Relaxed surfaces of O2FeLi (P63mc)

Miller indices refer to the conventional cell with roughly a = 2.9 Å, c = 19.5 Å. A slab's termination, or an adsorbate's site, needn't be the most stable one. Unless it was free, the lattice is the bulk crystal's, which may come from another functional.

A (0001) slab (8 Fe, 8 Li and 16 O atoms), relaxed in r2SCAN with the first 18 atoms held:
32
Lattice="2.9365 0 0 0 5.0862 0 0 0 33.7226" pbc="T T F"
Li 0 1.695 11.903
Li 1.468 4.238 11.903
O 1.468 0.848 13.17
O 0 3.391 13.17
Fe 0 0 14.301
Fe 1.468 2.543 14.301
O 0 1.695 15.436
O 1.468 4.238 15.436
Li 0 0 16.861
Li 1.468 2.543 16.861
O 1.468 0.848 18.118
O 0 3.391 18.118
Fe 0 1.695 19.254
Fe 1.468 4.238 19.254
O 0 0 20.366
O 1.468 2.543 20.366
Li 1.468 0.848 21.694
Li 0 3.391 21.694
Li 0 0.057 7.457
O 1.468 4.295 8.291
O 0 1.647 8.404
Fe 0 3.347 9.38
Fe 1.468 0.86 9.556
O 1.468 2.577 10.572
O 0 5.06 10.603
O 0 1.691 22.917
O 1.468 4.267 23.06
Fe 1.468 2.52 23.916
Fe 0 5.048 24.342
O 1.468 0.932 25.236
O 0 3.317 25.283
Li 1.468 2.548 26.231

A (10-10) slab (20 Fe, 20 Li and 40 O atoms, net moment 0.6 μB), relaxed in r2SCAN with the first 56 atoms held:
80
Lattice="2.9365 0 0 0 19.5826 0 0 0 31.0939" pbc="T T F"
Li 1.468 3.571 11.308
Fe 1.468 10.922 11.308
O 1.468 14.629 11.308
O 1.468 19.577 11.308
Fe 0 1.131 12.156
O 0 4.838 12.156
O 0 9.786 12.156
Li 0 13.362 12.156
O 0 16.895 12.156
O 1.468 2.242 13.004
Fe 1.468 5.969 13.004
Li 1.468 8.529 13.004
O 1.468 12.034 13.004
Fe 1.468 15.76 13.004
Li 1.468 18.32 13.004
Li 0 3.571 13.852
O 0 7.103 13.852
Fe 0 10.922 13.852
O 0 14.629 13.852
O 0 19.577 13.852
Fe 1.468 1.131 14.699
O 1.468 4.838 14.699
O 1.468 9.786 14.699
Li 1.468 13.362 14.699
O 1.468 16.895 14.699
O 0 2.242 15.547
Fe 0 5.969 15.547
Li 0 8.529 15.547
O 0 12.034 15.547
Fe 0 15.76 15.547
Li 0 18.32 15.547
Li 1.468 3.571 16.395
O 1.468 7.103 16.395
Fe 1.468 10.922 16.395
O 1.468 14.629 16.395
O 1.468 19.577 16.395
Fe 0 1.131 17.242
O 0 4.838 17.242
O 0 9.786 17.242
Li 0 13.362 17.242
O 0 16.895 17.242
O 1.468 2.242 18.09
Fe 1.468 5.969 18.09
Li 1.468 8.529 18.09
O 1.468 12.034 18.09
Fe 1.468 15.76 18.09
Li 1.468 18.32 18.09
Li 0 3.571 18.938
O 0 7.103 18.938
Fe 0 10.922 18.938
O 0 14.629 18.938
O 0 19.577 18.938
Fe 1.468 1.131 19.785
O 1.468 4.838 19.785
O 1.468 9.786 19.785
Li 1.468 13.362 19.785
O 0 16.805 7.255
Fe 1.468 15.867 7.98
Li 1.468 18.421 8.004
O 0 0.057 8.771
O 0 14.658 8.762
Fe 1.468 1.034 9.63
Li 1.468 13.269 9.66
O 1.468 16.928 9.68
O 0 2.211 10.424
O 0 11.89 10.457
Fe 0 15.735 10.463
Li 0 18.293 10.487
O 0 2.098 20.637
Fe 0 5.944 20.631
Li 0 8.501 20.607
O 0 12.003 20.67
Li 1.468 3.477 21.433
O 1.468 7.137 21.414
Fe 1.468 10.825 21.464
O 0 4.866 22.332
O 0 9.848 22.323
Fe 1.468 6.076 23.114
Li 1.468 8.63 23.09
O 0 7.013 23.839

A (0001) slab (4 Fe, 4 Li and 8 O atoms), relaxed in r2SCAN with the first 8 atoms held:
16
Lattice="2.9365 0 0 -1.4683 2.5431 0 0 0 32.2969" pbc="T T F"
Li 0 1.695 11.903
O 1.468 0.848 13.17
Fe 0 0 14.301
O 0 1.695 15.436
Li 0 0 16.861
O 1.468 0.848 18.118
Fe 0 1.695 19.254
O 0 0 20.366
Li 0 0 7.401
O 0 1.695 8.166
Fe 1.468 0.848 9.486
O 0 0 10.558
Li 1.468 0.848 21.709
O 0 1.695 22.964
Fe 0 0 24.146
O 1.468 0.848 25.032

A (10-11) slab (20 Fe, 20 Li and 40 O atoms, net moment 0.3 μB), relaxed in r2SCAN with the first 53 atoms held:
80
Lattice="2.9365 0 0 1.4683 19.747 0 0 0 31.1895" pbc="T T F"
O 2.937 11.278 11.304
Fe 2.937 0.248 11.581
Fe 2.937 14.974 11.784
Fe 1.468 10.067 12.002
O 2.937 3.924 12.059
Li 2.937 17.513 12.114
O 1.468 13.743 12.479
O 1.468 1.241 12.565
O 2.937 8.831 12.696
Fe 1.468 4.936 13.045
O 1.468 18.65 13.116
Li 2.937 12.377 13.157
Li 1.468 7.475 13.375
Li 2.937 2.449 13.577
O 2.937 15.881 13.612
O 1.468 10.951 13.826
O 2.937 5.952 14.032
Fe 2.937 19.668 14.103
Fe 1.468 14.646 14.306
Fe 2.937 9.739 14.524
O 1.468 3.596 14.581
Li 1.468 17.185 14.636
O 2.937 13.415 15.001
O 2.937 0.914 15.087
O 1.468 8.503 15.218
Fe 2.937 4.609 15.567
O 2.937 18.322 15.638
Li 1.468 12.05 15.678
Li 2.937 7.148 15.897
Li 1.468 2.122 16.099
O 1.468 15.553 16.133
O 2.937 10.623 16.348
O 1.468 5.625 16.554
Fe 1.468 19.34 16.625
Fe 2.937 14.319 16.828
Fe 1.468 9.412 17.046
O 2.937 3.269 17.103
Li 2.937 16.858 17.158
O 1.468 13.088 17.523
O 1.468 0.586 17.609
O 2.937 8.176 17.74
Fe 1.468 4.281 18.089
Li 2.937 11.722 18.2
O 1.468 17.995 18.16
Li 1.468 6.82 18.419
Li 2.937 1.794 18.621
O 2.937 15.225 18.655
O 1.468 10.296 18.87
O 2.937 5.297 19.076
Fe 2.937 19.012 19.147
Fe 1.468 13.991 19.35
O 1.468 2.941 19.625
Fe 2.937 9.084 19.567
Li 2.937 18.017 7.622
O 1.468 19.191 8.146
O 2.937 16.418 8.571
Fe 1.468 0.408 9.09
Fe 1.468 15.35 9.302
Li 1.468 17.807 9.798
O 2.937 14.102 9.946
O 2.937 1.474 9.963
O 2.937 18.902 10.63
Li 1.468 12.618 10.719
O 1.468 16.235 11.096
Li 1.468 2.823 11.18
O 2.937 0.133 20.113
O 2.937 12.907 20.056
O 1.468 7.819 20.236
Fe 2.937 3.922 20.605
Li 1.468 11.447 20.673
Li 2.937 6.458 20.888
Li 1.468 1.353 21.066
O 2.937 9.939 21.398
O 1.468 5.011 21.534
Fe 1.468 8.659 22.035
O 2.937 2.65 22.16
O 2.937 7.592 22.767
Fe 1.468 3.744 23.083
Li 1.468 6.28 23.376
O 2.937 4.587 23.92

A (10-13) slab (20 Fe, 20 Li and 40 O atoms), relaxed in r2SCAN with the first 32 atoms held:
80
Lattice="2.9365 0 0 1.4683 21.0162 0 0 0 27.4452" pbc="T T F"
Li 2.937 9.989 11.589
Li 2.937 15.224 11.809
O 1.468 8.443 11.897
Fe 1.468 17.762 11.888
Li 2.937 20.343 11.984
Fe 2.937 1.869 12.065
Fe 2.937 7.1 12.283
O 1.468 5.733 12.66
O 2.937 13.28 12.871
Li 2.937 4.254 12.994
O 1.468 16.087 13.055
O 2.937 18.49 13.081
O 2.937 0.199 13.234
Fe 1.468 11.915 13.249
O 1.468 2.618 13.266
O 2.937 10.554 13.629
Li 1.468 9.066 13.959
Li 1.468 14.301 14.179
O 2.937 7.52 14.266
Fe 2.937 16.838 14.258
Fe 1.468 0.945 14.434
Li 1.468 19.42 14.354
Fe 1.468 6.177 14.653
O 2.937 4.81 15.03
O 1.468 12.357 15.241
Li 1.468 3.331 15.364
O 2.937 15.164 15.425
O 1.468 17.566 15.451
O 2.937 1.695 15.636
Fe 2.937 10.992 15.619
O 2.937 20.292 15.603
O 1.468 9.63 15.998
Li 2.937 16.672 7.511
O 2.937 14.913 8.07
O 1.468 17.673 8.321
Fe 1.468 13.724 8.543
O 2.937 1.865 8.68
O 2.937 12.348 8.881
Li 1.468 10.795 9.229
Fe 2.937 18.398 9.436
O 2.937 9.272 9.497
Fe 1.468 2.527 9.615
Li 1.468 15.999 9.636
Li 2.937 0.221 9.843
Fe 1.468 8.081 9.955
O 2.937 6.665 10.294
O 1.468 14.174 10.491
O 1.468 19.362 10.473
O 2.937 3.489 10.74
Li 1.468 5.181 10.713
O 2.937 16.9 10.708
O 1.468 1.001 10.909
Fe 2.937 12.783 10.873
O 1.468 11.446 11.25
Li 2.937 8.148 16.311
O 1.468 6.629 16.634
Fe 1.468 15.842 16.602
Li 2.937 18.49 16.656
Fe 2.937 0.023 16.8
Fe 2.937 5.304 17.044
Li 2.937 13.201 17.182
O 1.468 3.908 17.412
O 2.937 11.302 17.644
Li 2.937 2.425 17.735
O 2.937 16.787 17.75
O 1.468 0.899 17.904
Fe 1.468 9.993 17.944
O 1.468 14.387 17.972
O 1.468 19.488 18.172
O 2.937 8.775 18.384
Li 1.468 7.291 18.676
Li 1.468 17.63 18.781
O 2.937 5.713 19.012
Fe 2.937 15.334 19.108
Fe 2.937 20.509 19.263
Fe 1.468 4.328 19.353
O 2.937 3.157 19.89
O 1.468 16.009 20.022
O 2.937 0.171 20.267
Li 1.468 1.786 20.365
